Relaxed structures: Fm-3m NaBr(100) on Fm-3m NiO(100)

2 cells of NaBr(100) on 2 of NiO(100), with [010] along [01-1]; the film is strained by −0.3% and −0.5% in the plane and +0.4% along its normal. The learned potential PET-MAD placed the film on the substrate, for up to three pairs of terminations. DFT then relaxed up to 6 Å on each side of the interface, with the rest of the substrate held and the rest of the film rigid, and the same atoms of each slab alone.

The interface (14 Br, 14 Na, 36 Ni and 36 O atoms), relaxed in r2SCAN+rVV10:
100
Lattice="0 5.8625 0 -5.8727 0 0 0 0 51.2" pbc="T T F"
O -4.407 1.442 6.695
O -1.47 1.442 6.695
Ni -2.939 2.907 6.709
Ni -0.003 2.907 6.709
O -4.407 4.373 6.694
O -1.471 4.373 6.694
Ni -2.939 5.839 6.706
Ni -0.003 5.839 6.706
Ni -4.407 1.441 8.805
Ni -1.471 1.441 8.805
O -2.939 2.906 8.827
O -0.003 2.906 8.827
Ni -4.407 4.372 8.805
Ni -1.471 4.372 8.805
O -2.938 5.838 8.823
O -0.002 5.838 8.823
O -4.405 1.441 10.927
O -1.469 1.441 10.927
Ni -2.937 2.906 10.909
Ni -0.001 2.906 10.909
O -4.406 4.372 10.927
O -1.469 4.372 10.927
Ni -2.938 5.838 10.908
Ni -0.001 5.838 10.908
Ni -4.404 1.44 13.018
Ni -1.468 1.44 13.018
O -2.936 2.906 13.018
O 0 2.906 13.018
Ni -4.404 4.371 13.018
Ni -1.468 4.371 13.018
O -2.936 5.837 13.018
O 0 5.837 13.018
O -4.404 1.445 15.092
O -1.468 1.445 15.092
Ni -2.936 2.911 15.092
Ni 0 2.911 15.092
O -4.404 4.376 15.092
O -1.468 4.376 15.092
Ni -2.936 5.842 15.092
Ni 0 5.842 15.092
Ni -4.404 1.45 17.167
Ni -1.468 1.45 17.167
O -2.936 2.916 17.167
O 0 2.916 17.167
Ni -4.404 4.382 17.167
Ni -1.468 4.382 17.167
O -2.936 5.847 17.167
O 0 5.847 17.167
O -4.404 1.451 19.254
O -1.467 1.451 19.254
Ni -5.872 2.917 19.263
Ni -2.936 2.916 19.251
O -4.403 4.382 19.254
O -1.468 4.382 19.254
Ni -5.872 5.848 19.251
Ni -2.936 5.848 19.263
O -2.934 2.917 21.325
O -5.871 5.849 21.325
Ni -4.403 1.456 21.351
Ni -1.466 1.456 21.352
O -5.871 2.921 21.355
Ni -4.402 4.387 21.352
Ni -1.467 4.387 21.351
O -2.935 5.852 21.355
Ni -5.87 0.006 23.35
O -4.402 1.465 23.406
O -1.465 1.466 23.406
Ni -2.934 2.938 23.35
O -4.401 4.397 23.406
O -1.466 4.396 23.406
Ni -2.933 0.001 23.463
Ni -5.87 2.932 23.463
Br -0.003 2.918 26.495
Br -2.939 5.849 26.495
Na -2.939 2.917 26.621
Na -0.003 5.849 26.621
Na -0.006 2.918 29.544
Na -2.942 5.85 29.544
Br -2.942 2.918 29.572
Br -0.005 5.85 29.572
Na -2.943 2.919 32.527
Br -0.007 2.919 32.527
Br -2.943 5.851 32.527
Na -0.007 5.851 32.527
Br -2.943 2.919 35.483
Na -0.007 2.919 35.483
Na -2.943 5.851 35.483
Br -0.007 5.851 35.483
Na -2.943 2.919 38.439
Br -0.007 2.919 38.439
Br -2.943 5.851 38.439
Na -0.007 5.851 38.439
Na -5.868 2.924 41.414
Br -2.94 2.919 41.378
Br -0.004 5.85 41.378
Na -2.932 5.855 41.414
Na -2.938 2.919 44.28
Na -0.002 5.851 44.28
Br -0.002 2.917 44.413
Br -2.938 5.849 44.413

The strained slab of Fm-3m NaBr(100) alone (14 Br and 14 Na atoms), relaxed in r2SCAN+rVV10:
28
Lattice="0 5.8625 0 -5.8727 0 0 0 0 32" pbc="T T F"
Br -0.015 2.928 7.074
Br -2.948 5.86 7.076
Na -0.012 0.006 7.215
Na -2.953 2.931 7.208
Br -2.954 2.93 10.102
Na -0.011 2.922 10.06
Na -2.944 5.857 10.06
Br -0.012 5.86 10.102
Na -2.948 2.921 13.04
Br -0.011 2.921 13.04
Br -2.948 5.853 13.04
Na -0.011 5.853 13.04
Br -2.948 2.921 15.996
Na -0.011 2.921 15.996
Na -2.948 5.853 15.996
Br -0.011 5.853 15.996
Na -2.948 2.921 18.952
Br -0.011 2.921 18.952
Br -2.948 5.853 18.952
Na -0.011 5.853 18.952
Br -2.945 2.921 21.891
Na 0 2.926 21.927
Na -2.937 5.857 21.927
Br -0.008 5.852 21.891
Na -2.943 2.921 24.793
Na -0.006 5.853 24.793
Br -0.007 2.919 24.926
Br -2.943 5.85 24.926
